Relaxed crystal structures

Ba3Zn8 (Immm), relaxed in r2SCAN:
{"group": "Immm", "cell": {"a": 4.556, "b": 4.562, "c": 26.802}, "sites": [["Ba", "2a", 0, 0, 0], ["Ba", "4j", 0.5, 0, 0.3479], ["Zn", "4i", 0, 0, 0.2494], ["Zn", "4i", 0, 0, 0.4492], ["Zn", "4j", 0.5, 0, 0.1013], ["Zn", "4j", 0.5, 0, 0.2024]]}

Ba5Hg (C2/m), relaxed in r2SCAN:
{"group": "C2/m", "cell": {"a": 15.377, "b": 4.363, "c": 10.933, "beta": 114.3}, "sites": [["Ba", "2a", 0, 0, 0], ["Ba", "4i", 0.3381, 0, 0.2283], ["Ba", "4i", 0.3743, 0, 0.6239], ["Hg", "2c", 0, 0, 0.5]]}

Ba5Hg (C2/m), relaxed in r2SCAN:
{"group": "C2/m", "cell": {"a": 15.194, "b": 4.588, "c": 19.702, "beta": 91.28}, "sites": [["Ba", "4i", 0.1387, 0, 0.0334], ["Ba", "4i", 0.4358, 0, 0.1587], ["Ba", "4i", 0.1748, 0, 0.2478], ["Ba", "4i", 0.9061, 0, 0.3546], ["Ba", "4i", 0.6409, 0, 0.4474], ["Hg", "4i", 0.7635, 0, 0.133]]}

BaHg8 (I4/mmm), relaxed in r2SCAN:
{"group": "I4/mmm", "cell": {"a": 10.317, "c": 4.777}, "sites": [["Ba", "2a", 0, 0, 0], ["Hg", "8h", 0.3221, 0.3221, 0], ["Hg", "8i", 0.3429, 0, 0]]}

BaHg8 (C2/m), relaxed in r2SCAN:
{"group": "C2/m", "cell": {"a": 14.806, "b": 4.048, "c": 9.717, "beta": 118.78}, "sites": [["Ba", "2a", 0, 0, 0], ["Hg", "4i", 0.726, 0, 0.0995], ["Hg", "4i", 0.6519, 0, 0.3405], ["Hg", "4i", 0.4238, 0, 0.2539], ["Hg", "4i", 0.1157, 0, 0.542]]}

SrHg5 (C2/m), relaxed in r2SCAN:
{"group": "C2/m", "cell": {"a": 8.995, "b": 5.176, "c": 6.804, "beta": 90.68}, "sites": [["Sr", "2a", 0, 0, 0], ["Hg", "2c", 0, 0, 0.5], ["Hg", "4i", 0.3319, 0, 0.7386], ["Hg", "4i", 0.3351, 0, 0.2602]]}
